Relaxed point defects in ZnIn2P4S12 (P2)

Each is one defect in a periodic cell, named by the atoms that it adds and removes. Nearby atoms may have rearranged, and its site needn't be the most stable one. Unless it was free, the lattice is the bulk crystal's, which may come from another functional.

P in place of one S atom (In6P13S35Zn3, charge -2, atomic moments summing to 0.7 μB), relaxed in r2SCAN+rVV10:
57
Lattice="8.0011 0 -6.5233 0 10.476 0 10.1073 0 6.5825" pbc="T T T"
P 7.972 0.007 -5.409
S 6.042 0.048 -4.871
S 9.038 1.618 -4.857
S 9.053 5.319 -4.949
S 8.952 8.754 -4.9
S 8 -0.001 -1.682
S 11.018 1.444 -1.74
S 5.07 1.61 -1.709
S 14.237 3.55 -1.704
S 4.929 5.284 -1.654
S 14.007 10.437 -1.651
S 7.974 3.559 -1.555
S 10.887 5.264 -1.619
S 14.092 6.919 -1.568
S 1.994 6.986 -1.613
S 11.141 8.6 -1.578
S 5.089 8.732 -1.625
S 7.962 6.936 -1.539
P 15.096 5.2 -1.085
P 2.974 5.253 -1.099
P 12.075 10.376 -1.1
P 6.073 10.467 -1.125
P 8.951 5.208 -1.021
In 12.034 3.231 0.024
In 0.044 3.368 0.004
Zn 12.056 6.846 0.005
Zn 5.973 6.914 0.016
Zn 0.044 6.973 -0.009
In 9.052 8.839 0.009
In 3.036 8.891 0.003
In 15.082 8.846 0.054
In 5.858 3.339 0.169
P 3.065 5.161 1.117
P 15.132 5.232 1.125
P 12.071 10.388 1.141
P 6.05 10.466 1.104
P 9.026 5.219 1.188
S 4.002 6.995 1.548
S 10.069 6.934 1.621
S 16.141 6.957 1.623
S 12.995 8.615 1.629
S 6.972 8.706 1.61
S 10.14 -0.001 1.681
S 4.123 0.063 1.658
S 7.138 1.559 1.665
S 16.057 3.569 1.721
S 7.053 5.347 1.689
S 13.181 5.287 1.661
S 13.138 1.459 1.762
P 3.901 3.444 1.794
S 9.898 3.574 1.821
S 12.061 0.049 4.914
S 9.105 1.63 4.907
S 12.141 3.603 4.856
S 9.087 5.32 4.973
S 9.172 8.75 4.959
P 10.137 0.012 5.473

S in place of one Zn atom (In6P12S37Zn2, charge +2), relaxed in r2SCAN+rVV10:
57
Lattice="8.0011 0 -6.5233 0 10.476 0 10.1073 0 6.5825" pbc="T T T"
P 7.94 10.413 -5.415
S 9.03 5.258 -4.941
S 8.944 8.637 -4.93
S 6.033 10.461 -4.858
S 9.027 1.508 -4.823
S 7.984 0.038 -1.674
S 5.014 1.605 -1.679
S 11.078 1.628 -1.669
S 8.092 3.583 -1.718
S 14.186 3.565 -1.692
S 4.899 5.266 -1.659
S 14.031 0.059 -1.645
S 11.02 5.263 -1.578
S 1.949 6.937 -1.562
S 8.06 6.965 -1.592
S 14.085 6.959 -1.574
S 5.118 8.697 -1.572
S 11.133 8.734 -1.598
P 6.07 0.003 -1.095
P 12.1 0.004 -1.089
P 2.961 5.154 -1.089
P 9.026 5.229 -1.091
P 15.035 5.235 -1.07
In 6.064 3.318 -0.02
In 12.043 3.31 0.045
Zn 6.13 7.005 0.028
Zn 11.996 6.98 0.019
In 9.062 8.914 0.022
In 15.006 8.899 0.03
In 18.095 3.204 0.059
In 3.11 8.926 0.052
P 6.028 0.015 1.139
P 12.044 0.005 1.146
P 3.067 5.224 1.105
P 9.075 5.225 1.112
P 15.13 5.172 1.126
S 7.078 5.278 1.596
S 4.023 6.944 1.61
S 16.133 6.927 1.619
S 10.049 6.952 1.625
S 12.99 8.709 1.647
S 10.126 0.048 1.71
S 4.102 0.067 1.718
S 7.05 1.645 1.695
S 13.098 1.614 1.711
S 16.056 3.507 1.704
S 3.925 3.551 1.706
S 9.989 3.567 1.728
S 13.173 5.266 1.665
S 6.995 8.747 1.653
S 9.088 1.497 4.859
S 12.119 3.51 4.904
S 12.088 10.469 4.916
S 9.075 5.249 4.97
S 9.181 8.634 4.973
P 10.181 10.414 5.467
S 10.13 6.922 6.541

S in place of one Zn atom (In6P12S37Zn2, charge -2), loosely relaxed in r2SCAN+rVV10:
57
Lattice="8.0011 0 -6.5233 0 10.476 0 10.1073 0 6.5825" pbc="T T T"
In 8.2 3.376 -6.379
P 8.013 10.467 -5.376
S 8.904 8.727 -4.881
S 6.078 0.063 -4.822
S 9.043 1.62 -4.759
S 9.299 5.274 -4.643
S 2.394 6.967 -1.808
S 5.054 1.609 -1.664
S 8.156 3.557 -1.658
S 13.918 3.57 -1.693
S 14.019 0.01 -1.584
S 8.011 0.062 -1.626
S 11.035 1.601 -1.62
S 2.283 3.515 -1.625
S 11.005 5.295 -1.553
S 8.068 6.982 -1.585
S 5.087 8.764 -1.6
S 5.136 5.199 -1.54
S 13.905 7.034 -1.522
S 11.102 8.749 -1.545
P 14.835 5.255 -1.171
P 3.124 5.238 -1.09
P 9.036 5.249 -1.09
P 6.081 10.47 -1.089
P 12.097 10.474 -1.046
Zn 6.008 6.985 -0.076
In 6.07 3.303 0.012
In 2.888 8.784 0.016
In 12.019 3.314 0.072
Zn 12.069 6.968 0.133
In 15.22 8.83 0.096
In 9.057 8.92 0.051
P 9.079 5.24 1.108
P 15.112 5.234 1.084
P 6.003 10.461 1.134
P 3.142 5.24 1.152
P 12.041 10.473 1.177
S 13.085 5.195 1.566
S 7.109 5.283 1.592
S 4.141 6.985 1.585
S 10.06 6.962 1.641
S 6.992 8.722 1.622
S 4.083 0.001 1.67
S 10.117 0.056 1.738
S 7.056 1.593 1.719
S 13.072 1.616 1.737
S 15.94 3.532 1.669
S 4.107 3.571 1.704
S 9.969 3.558 1.709
S 13.026 8.758 1.683
S 15.832 6.96 1.82
S 8.638 5.277 4.352
S 12.052 0.054 4.948
S 9.129 8.878 4.898
S 9.183 1.785 4.99
P 10.112 0.068 5.493
S 9.802 5.657 5.973

S in place of one Zn atom (In6P12S37Zn2, charge -4), loosely relaxed in r2SCAN+rVV10:
57
Lattice="8.0011 0 -6.5233 0 10.476 0 10.1073 0 6.5825" pbc="T T T"
S 8.48 5.68 -5.651
P 7.961 0.133 -5.474
S 8.875 1.854 -4.963
S 8.938 8.947 -4.888
S 9.67 4.807 -4.25
S 7.958 0.016 -1.738
S 14.001 0.048 -1.666
S 5.01 1.552 -1.729
S 5.082 8.682 -1.705
S 11.024 1.635 -1.648
S 8.216 3.506 -1.586
S 8.066 6.894 -1.649
S 11.12 8.761 -1.624
S 14.102 3.568 -1.532
S 11.062 5.318 -1.467
S 13.948 6.998 -1.522
S 4.918 5.172 -1.354
P 6.021 10.401 -1.184
P 12.084 0.019 -1.116
P 9.056 5.223 -1.06
P 14.997 5.291 -1.048
P 2.738 5.48 -1.008
In 2.771 8.672 -0.193
In 9.018 8.864 -0.076
In 6.033 3.254 0.036
Zn 5.846 6.897 0.01
In 15.211 8.843 0.005
In 12.045 3.354 0.06
Zn 12.11 6.979 0.169
P 5.985 10.374 1.039
P 12.017 0.01 1.105
P 9.084 5.276 1.138
P 3.44 4.895 1.177
P 15.036 5.29 1.178
S 3.989 6.951 1.534
S 6.97 8.619 1.495
S 10.084 0.04 1.624
S 16.118 0.118 1.645
S 7.133 1.415 1.637
S 13.027 5.237 1.639
S 10.071 7.02 1.595
S 13.047 8.807 1.62
S 4.065 10.366 1.556
S 13.026 1.628 1.712
S 9.996 3.602 1.736
S 15.914 3.599 1.693
S 7.159 5.303 1.664
S 15.787 7.037 1.82
S 4.528 3.481 2.131
S 12.196 7.141 4.471
S 9.012 1.702 4.813
S 12.133 3.722 4.776
S 8.836 5.406 4.755
S 12.009 0.192 4.901
S 9.177 8.82 4.903
P 10.073 0.09 5.403
In 10.059 3.517 6.308

S in place of one Zn atom (In6P12S37Zn2, charge +1, atomic moments summing to 0.7 μB), loosely relaxed in r2SCAN+rVV10:
57
Lattice="8.0011 0 -6.5233 0 10.476 0 10.1073 0 6.5825" pbc="T T T"
P 7.98 0.043 -5.4
S 8.956 1.75 -4.978
S 9.069 5.343 -4.997
S 6.056 0.01 -4.867
S 9.077 8.953 -4.682
S 7.966 0.049 -1.661
S 13.991 3.493 -1.665
S 8.058 3.604 -1.733
S 4.915 5.281 -1.663
S 11.047 1.547 -1.64
S 5.006 1.625 -1.626
S 10.971 5.25 -1.61
S 14.066 6.911 -1.61
S 8.027 6.985 -1.585
S 11.147 8.679 -1.564
S 14.046 10.46 -1.613
S 1.955 6.935 -1.462
S 5.062 8.74 -1.493
P 6.064 0.022 -1.053
P 2.998 5.116 -1.081
P 14.971 5.143 -1.136
P 9.003 5.244 -1.103
P 12.119 10.427 -1.065
In 6.091 3.329 0.008
S 0.342 6.786 -0.029
Zn 12.085 6.937 0.02
Zn 6.111 7.044 0.039
In 15.134 8.796 0.04
In 9.078 8.905 0.016
In 12.014 3.274 0.052
In 3.064 9.094 0.18
P 9.068 5.227 1.1
P 15.09 5.191 1.081
P 3.124 5.256 1.11
P 6.08 0.052 1.181
P 12.072 10.431 1.161
S 13.11 5.241 1.615
S 7.068 5.293 1.586
S 10.051 6.932 1.624
S 16.081 6.88 1.641
S 4.051 6.988 1.61
S 13.08 1.589 1.731
S 7.141 1.669 1.694
S 9.955 3.54 1.686
S 16.011 3.518 1.664
S 3.958 3.585 1.736
S 13.04 8.681 1.653
S 7.025 8.773 1.679
S 10.151 10.465 1.726
S 4.18 0.152 1.82
S 8.886 5.027 4.721
S 9.073 1.43 4.756
S 12.119 3.527 4.884
S 12.079 10.446 4.912
S 9.226 8.608 4.958
P 10.153 10.367 5.459
In 9.865 3.224 6.379

S in place of one Zn atom (In6P12S37Zn2, charge -1, atomic moments summing to 0.7 μB), relaxed in r2SCAN+rVV10:
57
Lattice="8.0011 0 -6.5233 0 10.476 0 10.1073 0 6.5825" pbc="T T T"
P 8.004 10.446 -5.369
S 8.876 8.687 -4.892
S 6.069 0.076 -4.823
S 9.056 1.571 -4.723
S 9.306 5.204 -4.641
S 7.958 0.002 -1.663
S 5.03 1.595 -1.664
S 8.142 3.56 -1.665
S 13.931 3.625 -1.723
S 2.173 6.853 -1.69
S 13.999 0.053 -1.607
S 11.015 1.633 -1.614
S 2.304 3.436 -1.592
S 5.09 5.246 -1.578
S 11.002 5.301 -1.554
S 8.052 6.977 -1.573
S 13.921 7.076 -1.565
S 5.041 8.721 -1.571
S 11.087 8.773 -1.556
P 14.822 5.309 -1.168
P 12.082 0.027 -1.056
P 9.029 5.252 -1.088
P 6.041 10.446 -1.086
P 3.122 5.16 -1.046
In 6.1 3.285 -0.008
Zn 6.026 6.984 -0.019
In 12.023 3.327 0.067
Zn 12.055 7.001 0.1
In 2.892 8.821 0.069
In 9.052 8.938 0.057
In 15.19 8.899 0.074
In 0.299 3.345 0.162
P 9.088 5.246 1.109
P 15.108 5.275 1.068
P 6.002 10.452 1.141
P 12.043 0.015 1.169
P 3.169 5.2 1.183
S 16.016 3.583 1.575
S 13.106 5.219 1.58
S 7.116 5.268 1.597
S 4.121 6.967 1.604
S 10.064 6.971 1.634
S 6.99 8.712 1.629
S 4.089 0.009 1.707
S 10.123 0.071 1.74
S 7.079 1.575 1.701
S 13.082 1.631 1.728
S 4.159 3.547 1.717
S 9.988 3.573 1.72
S 15.912 6.98 1.737
S 13.023 8.761 1.66
S 8.666 5.181 4.39
S 12.053 0.016 4.943
S 9.09 8.923 4.866
S 9.215 1.813 5.016
P 10.115 0.072 5.497
S 9.89 5.75 5.914

S in place of one In atom (In5P12S37Zn3, charge +1), loosely relaxed in r2SCAN+rVV10:
57
Lattice="8.0011 0 -6.5233 0 10.476 0 10.1073 0 6.5825" pbc="T T T"
P 8.013 0.029 -5.363
S 9.118 8.788 -4.968
S 9.061 5.288 -4.907
S 9 1.666 -4.805
S 6.096 10.427 -4.819
S 11.083 1.579 -1.681
S 5.044 1.66 -1.715
S 7.948 10.424 -1.698
S 8.079 3.537 -1.637
S 14.135 3.52 -1.632
S 4.972 5.282 -1.599
S 10.981 5.255 -1.575
S 14.089 6.92 -1.576
S 2.021 6.971 -1.612
S 11.141 8.696 -1.579
S 4.932 8.781 -1.551
S 14.039 10.472 -1.63
S 8.007 6.938 -1.543
S 2.111 10.44 -1.44
P 6.03 0.023 -1.153
P 9.002 5.205 -1.055
P 15.066 5.191 -1.074
P 2.986 5.252 -1.091
P 12.107 10.444 -1.078
In 12.067 3.306 0.031
In 0.014 3.369 -0.001
In 6.013 3.364 0.015
Zn 0.078 6.911 -0.039
Zn 5.964 6.914 0.048
Zn 12.071 6.93 0.044
In 9.064 8.825 0.031
In 15.08 8.827 0.038
S 3.022 9 0.009
P 5.975 10.417 1.048
P 9.076 5.192 1.146
P 15.14 5.207 1.127
P 3.047 5.254 1.111
P 12.039 10.447 1.148
S 3.93 10.447 1.456
S 10.051 6.922 1.65
S 16.137 6.942 1.607
S 4.013 6.973 1.627
S 6.918 8.706 1.619
S 13.057 1.588 1.745
S 10.004 3.522 1.707
S 16.063 3.54 1.717
S 3.971 3.59 1.708
S 7.096 5.225 1.667
S 13.163 5.258 1.65
S 13.011 8.704 1.658
S 10.107 10.47 1.7
S 6.801 1.581 1.804
S 9.345 1.581 4.787
S 12.168 3.588 4.896
S 9.043 5.22 4.923
S 9.23 8.702 4.98
P 10.172 10.417 5.54

S in place of one In atom (In5P12S37Zn3, charge -1), loosely relaxed in r2SCAN+rVV10:
57
Lattice="8.0011 0 -6.5233 0 10.476 0 10.1073 0 6.5825" pbc="T T T"
In 8.022 3.347 -6.467
P 7.893 10.437 -5.221
S 9.094 5.268 -4.882
S 8.939 1.611 -4.715
S 8.582 8.705 -4.504
S 5.461 8.705 -2.01
S 5.1 1.613 -1.793
S 11.145 1.547 -1.697
S 8.119 3.536 -1.682
S 2.074 3.52 -1.632
S 14.14 3.506 -1.623
S 11.034 5.212 -1.572
S 4.938 5.271 -1.625
S 1.989 6.921 -1.61
S 8.043 6.887 -1.61
S 11.163 8.659 -1.6
S 14.062 10.399 -1.625
S 8.125 0.237 -1.495
S 14.132 6.911 -1.541
S 2.143 0.106 -1.417
P 6.144 10.439 -1.286
P 2.946 5.236 -1.092
P 9.041 5.194 -1.077
P 15.094 5.166 -1.052
P 12.137 10.393 -1.08
Zn 5.677 7.136 -0.157
In 9.01 8.788 -0.06
In 12.068 3.279 0.032
In 6.02 3.352 -0.039
Zn 12.075 6.917 0.034
S 3.021 9.371 0.01
In 15.131 8.788 0.127
Zn 0.33 7.124 0.165
P 5.942 10.435 0.938
P 3.086 5.232 1.112
P 9.053 5.164 1.122
P 15.104 5.194 1.146
P 12.009 10.393 1.146
S 3.902 0.106 1.443
S 6.826 8.681 1.515
S 16.018 0.234 1.566
S 7.093 5.211 1.619
S 13.112 5.214 1.637
S 4.041 6.917 1.633
S 10.016 6.911 1.605
S 6.85 1.557 1.71
S 3.965 3.52 1.652
S 10.006 3.504 1.695
S 16.108 6.888 1.677
S 12.983 8.66 1.67
S 10.085 10.398 1.69
S 12.999 1.55 1.759
S 16.025 3.537 1.752
S 9.302 1.556 4.883
S 9.056 5.211 4.982
S 9.315 8.686 5.076
P 10.203 10.434 5.661

S in place of one In atom (In5P12S37Zn3, charge -3), loosely relaxed in r2SCAN+rVV10:
57
Lattice="8.0011 0 -6.5233 0 10.476 0 10.1073 0 6.5825" pbc="T T T"
P 7.982 10.4 -5.389
S 9.068 5.232 -5.016
S 5.997 6.847 -4.881
S 8.862 1.63 -4.759
S 8.757 8.689 -4.658
S 5.443 8.667 -1.771
S 5.228 1.664 -1.737
S 8.181 3.52 -1.691
S 4.952 5.116 -1.715
S 8.158 6.852 -1.687
S 11.097 1.513 -1.62
S 14.15 3.477 -1.624
S 11.109 5.157 -1.563
S 2.156 6.916 -1.611
S 11.159 8.636 -1.568
S 14.057 10.416 -1.578
S 8.071 0.113 -1.508
S 14.106 6.878 -1.549
P 3.034 5.095 -1.141
P 9.099 5.186 -1.109
P 15.086 5.15 -1.057
P 6.095 10.441 -1.076
P 12.129 10.365 -1.05
Zn 3.692 8.188 -0.299
In 12.1 3.241 0.037
In 6.088 3.4 0.005
Zn 12.074 6.876 0.02
In 8.94 8.717 -0.04
Zn 0.409 7.178 0.087
In 15.146 8.769 0.131
S 3.207 10.317 0.292
P 9.107 5.145 1.102
P 3.092 5.165 1.068
P 15.121 5.168 1.15
P 6.18 0.009 1.216
P 12.035 10.373 1.164
S 16.117 0.099 1.605
S 3.946 3.45 1.638
S 7.176 5.232 1.625
S 13.133 5.187 1.635
S 4.05 6.836 1.605
S 10.102 6.872 1.596
S 13.08 1.519 1.724
S 7.179 1.691 1.664
S 10.081 3.492 1.687
S 16.018 3.487 1.716
S 13.023 8.634 1.662
S 7.084 8.757 1.729
S 10.116 10.374 1.661
S 4.316 10.461 2.073
S 11.958 10.299 4.594
S 9.064 1.493 4.911
S 12.105 3.477 4.879
S 9.033 5.165 4.938
S 9.197 8.578 5.081
P 10.195 10.378 5.432
In 10.07 3.262 6.552

S in place of one In atom (In5P12S37Zn3, charge -2, atomic moments summing to 0.7 μB), loosely relaxed in r2SCAN+rVV10:
57
Lattice="8.0011 0 -6.5233 0 10.476 0 10.1073 0 6.5825" pbc="T T T"
P 7.966 10.444 -5.423
S 9.063 5.249 -5.007
S 6.024 0.014 -4.909
S 8.847 1.661 -4.781
S 8.931 8.758 -4.807
S 5.462 8.652 -1.763
S 8.151 3.499 -1.669
S 4.96 5.106 -1.701
S 8.149 6.844 -1.679
S 11.09 1.517 -1.629
S 5.059 1.565 -1.555
S 14.16 3.481 -1.625
S 11.084 5.135 -1.577
S 2.164 6.921 -1.619
S 14.084 6.876 -1.56
S 11.157 8.637 -1.594
S 14.044 10.429 -1.597
S 8.082 0.121 -1.546
P 3.041 5.1 -1.137
P 9.081 5.169 -1.099
P 15.083 5.161 -1.063
P 6.14 10.41 -1.068
P 12.115 10.368 -1.06
Zn 3.751 8.126 -0.328
In 12.104 3.242 0.038
In 6.087 3.422 0.045
Zn 12.067 6.851 0.005
Zn 0.345 7.125 0.041
In 8.97 8.694 -0.043
In 15.118 8.77 0.088
S 3.137 10.249 0.397
P 9.112 5.134 1.114
P 3.084 5.185 1.075
P 15.131 5.177 1.146
P 6.253 10.447 1.201
P 12.037 10.368 1.156
S 13.148 5.197 1.638
S 4.055 6.856 1.615
S 10.113 6.863 1.596
S 13.021 8.628 1.646
S 13.081 1.512 1.722
S 7.203 1.662 1.684
S 3.944 3.484 1.671
S 10.092 3.484 1.693
S 16.037 3.5 1.712
S 7.187 5.221 1.663
S 16.108 6.874 1.676
S 7.088 8.713 1.747
S 10.116 10.364 1.658
S 4.355 0.15 2.033
S 11.951 10.312 4.645
S 9.033 1.523 4.896
S 12.109 3.485 4.881
S 9.036 5.201 4.93
S 9.184 8.604 5.054
P 10.15 10.411 5.42
In 10.062 3.302 6.527

S in place of one P atom (In6P11S37Zn3, charge +3), loosely relaxed in r2SCAN+rVV10:
57
Lattice="8.0011 0 -6.5233 0 10.476 0 10.1073 0 6.5825" pbc="T T T"
S 6.036 0.276 -4.866
S 5.991 3.61 -4.858
S 9.045 5.278 -4.858
S 9.128 1.612 -4.751
S 8.845 8.766 -4.711
S 7.958 0.043 -4.616
S 14.03 0.007 -1.629
S 7.982 0.095 -1.574
S 4.987 1.614 -1.636
S 11.058 1.581 -1.598
S 14.106 3.497 -1.64
S 8.089 3.554 -1.638
S 11.006 5.24 -1.557
S 4.938 5.286 -1.582
S 14.046 6.897 -1.635
S 5.117 8.714 -1.597
S 1.961 0.206 -1.485
S 1.95 6.991 -1.498
S 8.048 6.953 -1.534
S 11.128 8.7 -1.522
P 6.033 0.004 -1.067
P 15.022 5.177 -1.12
P 2.985 5.241 -1.033
P 9.025 5.212 -1.046
P 12.098 10.448 -1.035
In 6.057 3.319 0.047
Zn 12.02 6.91 0.048
In 14.999 8.764 -0.044
In 12.059 3.31 0.071
Zn 6.094 6.931 0.056
In 3.105 8.789 0.053
In 9.076 8.852 0.095
P 15.131 5.241 1.082
P 3.036 5.209 1.176
P 9.09 5.2 1.158
P 6.018 10.457 1.163
P 12.115 10.454 1.2
S 16.198 6.994 1.492
S 13.188 1.588 1.742
S 3.912 3.504 1.706
S 10.023 3.535 1.749
S 7.099 5.242 1.662
S 13.192 5.288 1.678
S 4.016 6.925 1.698
S 10.077 6.925 1.677
S 6.981 8.711 1.66
S 13.063 8.697 1.691
S 4.07 10.474 1.708
S 10.184 0.055 1.762
S 7.021 1.603 1.757
S 12.13 3.595 4.922
S 9.007 5.185 4.851
S 9.217 8.715 4.911
S 8.981 1.575 4.953
P 10.136 10.472 4.956
Zn 10.072 6.658 6.464
In 10.098 3.395 6.564

S in place of one P atom (In6P11S37Zn3, charge -1), relaxed in r2SCAN+rVV10:
57
Lattice="8.0011 0 -6.5233 0 10.476 0 10.1073 0 6.5825" pbc="T T T"
Zn 7.974 6.771 -6.366
P 8.006 10.37 -5.341
S 8.595 5.046 -4.988
S 8.99 1.526 -4.774
S 8.979 8.622 -4.848
S 6.069 10.392 -4.82
S 8.014 0.056 -1.68
S 5.066 1.649 -1.698
S 11.075 1.606 -1.683
S 14.069 3.546 -1.694
S 8.072 3.58 -1.712
S 10.989 5.265 -1.67
S 5.094 8.805 -1.65
S 14.032 0.018 -1.644
S 4.908 5.217 -1.58
S 14.046 6.941 -1.604
S 8.07 6.979 -1.64
S 11.124 8.734 -1.614
S 2.136 3.511 -1.43
S 2.022 6.914 -1.424
P 6.091 0.036 -1.114
P 9.029 5.224 -1.138
P 15.012 5.201 -1.097
P 12.106 10.467 -1.097
P 2.977 5.208 -0.888
Zn 6.084 6.925 -0.277
In 12.08 3.307 0.013
In 6.063 3.361 -0.006
Zn 12.062 6.963 -0.039
In 15.08 8.831 0.026
In 9.052 8.923 0.012
In 3.098 8.871 0.126
In 17.96 3.256 0.159
P 6.078 0.069 1.123
P 9.109 5.231 1.07
P 14.986 5.175 1.115
P 12.039 10.468 1.133
S 3.209 5.378 1.397
S 4.524 7.109 1.453
S 10.017 3.553 1.649
S 7.164 5.313 1.582
S 12.994 5.286 1.574
S 10.085 6.964 1.558
S 12.989 8.723 1.632
S 10.126 0.06 1.698
S 4.145 0.18 1.664
S 13.1 1.59 1.696
S 7.115 1.697 1.662
S 15.708 3.43 1.702
S 15.912 6.911 1.674
S 7.07 8.856 1.673
S 4.155 3.655 1.756
S 8.957 5.214 4.901
S 9.113 1.535 4.963
S 9.202 8.633 5.033
S 12.071 10.432 4.964
P 10.157 10.383 5.538

S in place of one P atom (In6P11S37Zn3, charge -3), loosely relaxed in r2SCAN+rVV10:
57
Lattice="8.0011 0 -6.5233 0 10.476 0 10.1073 0 6.5825" pbc="T T T"
P 7.893 10.42 -5.458
S 9.146 5.32 -5.279
S 8.849 8.704 -4.986
S 8.972 1.515 -4.833
S 11.171 3.163 -3.93
S 5.115 1.62 -1.938
S 8.05 0.03 -1.764
S 5.158 8.752 -1.772
S 8.287 3.591 -1.739
S 14.116 3.563 -1.693
S 8.152 6.956 -1.66
S 14 0.062 -1.64
S 14.056 6.943 -1.58
S 11.171 8.717 -1.58
S 11.13 5.344 -1.498
S 2.111 6.868 -1.501
S 10.965 1.55 -1.445
S 4.964 5.446 -1.371
S 2.33 3.649 -1.34
P 6.095 10.472 -1.291
P 15.077 5.22 -1.108
P 9.124 5.284 -1.092
P 12.102 10.443 -1.029
In 6.059 3.373 -0.299
P 2.999 5.342 -0.16
In 3.011 8.884 -0.127
In 9.027 8.871 -0.052
In 0.247 3.338 -0.014
In 12.122 3.342 0.039
In 15.11 8.806 -0.02
Zn 12.063 6.932 0.141
Zn 5.831 6.985 0.192
P 6.003 0.087 0.934
P 15.152 5.199 1.102
P 9.117 5.264 1.122
P 12.053 10.426 1.186
S 4.087 0.239 1.441
S 4.272 4.187 1.383
S 3.836 7.117 1.353
S 7.114 1.659 1.472
S 6.944 8.796 1.51
S 16.055 0.021 1.614
S 7.17 5.278 1.627
S 16.103 6.924 1.593
S 10.063 7.008 1.639
S 16.054 3.534 1.655
S 10.075 3.612 1.719
S 13.173 5.223 1.659
S 13.04 8.692 1.676
S 10.122 10.449 1.71
S 13.058 1.588 1.758
S 9.005 5.269 4.84
S 12.019 0.105 4.875
S 9.095 1.681 4.912
S 9.146 8.762 4.863
P 10.095 0.027 5.43
Zn 10.244 6.917 6.411

S in place of one P atom (In6P11S37Zn3, charge +2, atomic moments summing to 0.7 μB), loosely relaxed in r2SCAN+rVV10:
57
Lattice="8.0011 0 -6.5233 0 10.476 0 10.1073 0 6.5825" pbc="T T T"
S 9.142 1.594 -4.904
S 5.983 3.596 -4.864
S 9.055 5.26 -4.881
S 8.869 8.689 -4.878
S 7.957 0.016 -4.584
S 14.007 0.007 -1.618
S 1.966 0.193 -1.567
S 5.015 1.606 -1.615
S 11.052 1.587 -1.597
S 14.114 3.528 -1.642
S 8.088 3.558 -1.633
S 11 5.249 -1.553
S 4.956 5.274 -1.584
S 14.069 6.928 -1.603
S 5.109 8.718 -1.554
S 7.996 0.085 -1.478
S 1.975 6.978 -1.531
S 8.038 6.951 -1.514
S 11.108 8.699 -1.497
P 2.993 5.234 -1.06
P 15.035 5.201 -1.098
P 9.02 5.214 -1.033
P 12.082 10.447 -1.028
P 6.043 10.471 -1.015
In 15.053 8.815 -0.004
In 6.06 3.315 0.061
In 12.059 3.318 0.065
Zn 6.066 6.933 0.074
Zn 12.043 6.929 0.056
In 3.05 8.817 0.066
In 9.049 8.839 0.139
P 3.045 5.203 1.147
P 15.133 5.24 1.103
P 9.091 5.196 1.17
P 5.987 10.452 1.21
P 12.107 10.462 1.205
S 16.174 6.982 1.548
S 16.134 0.255 1.569
S 13.172 1.603 1.733
S 3.927 3.51 1.702
S 7.106 5.239 1.683
S 13.18 5.283 1.672
S 4.022 6.918 1.677
S 10.077 6.921 1.692
S 6.956 8.705 1.708
S 13.056 8.706 1.692
S 4.043 10.467 1.744
S 10.177 0.058 1.784
S 6.995 1.602 1.792
S 10.019 3.529 1.75
S 8.985 1.571 4.899
S 12.149 3.59 4.893
S 9.024 5.221 4.898
S 9.214 8.709 4.865
P 10.14 10.468 4.871
Zn 10.105 6.749 6.518
In 10.111 3.363 6.55

S in place of one P atom (In6P11S37Zn3, charge -2, atomic moments summing to 0.6 μB), loosely relaxed in r2SCAN+rVV10:
57
Lattice="8.0011 0 -6.5233 0 10.476 0 10.1073 0 6.5825" pbc="T T T"
P 7.933 10.456 -5.438
S 9.172 5.322 -5.274
S 8.901 8.742 -4.945
S 8.92 1.594 -4.8
S 11.427 3.052 -3.841
S 5.083 1.611 -1.887
S 8.335 3.6 -1.811
S 5.144 8.738 -1.768
S 8.031 0.041 -1.732
S 14.123 3.584 -1.668
S 8.134 6.964 -1.656
S 13.98 0.104 -1.639
S 14.062 6.978 -1.581
S 11.16 8.733 -1.572
S 11.135 5.352 -1.534
S 2.08 6.886 -1.509
S 10.906 1.559 -1.377
S 2.228 3.685 -1.369
S 4.934 5.331 -1.412
P 6.078 10.461 -1.266
P 9.139 5.297 -1.117
P 15.072 5.253 -1.097
P 12.088 10.461 -1.011
In 6.204 3.37 -0.379
P 2.924 5.349 -0.175
In 2.995 8.847 -0.131
In 0.139 3.377 -0.041
Zn 5.886 6.957 0.041
In 9.031 8.884 -0.022
In 15.111 8.868 -0.013
In 12.138 3.353 0.066
Zn 12.101 6.974 0.113
P 5.983 0.054 0.96
P 9.127 5.249 1.099
P 15.149 5.235 1.11
S 4.192 4.008 1.221
P 12.054 10.441 1.206
S 3.88 6.961 1.265
S 4.067 0.101 1.502
S 7.033 1.682 1.489
S 6.941 8.78 1.528
S 16.097 0.042 1.648
S 7.166 5.25 1.566
S 10.072 6.99 1.617
S 16.111 6.958 1.597
S 10.07 3.599 1.709
S 16.051 3.565 1.666
S 13.169 5.265 1.657
S 13.06 8.714 1.683
S 13.065 1.602 1.774
S 10.128 10.44 1.751
S 9.001 5.295 4.846
S 12.036 0.124 4.894
S 9.072 1.662 4.901
S 9.161 8.769 4.905
P 10.114 0.044 5.444
Zn 10.208 6.957 6.46
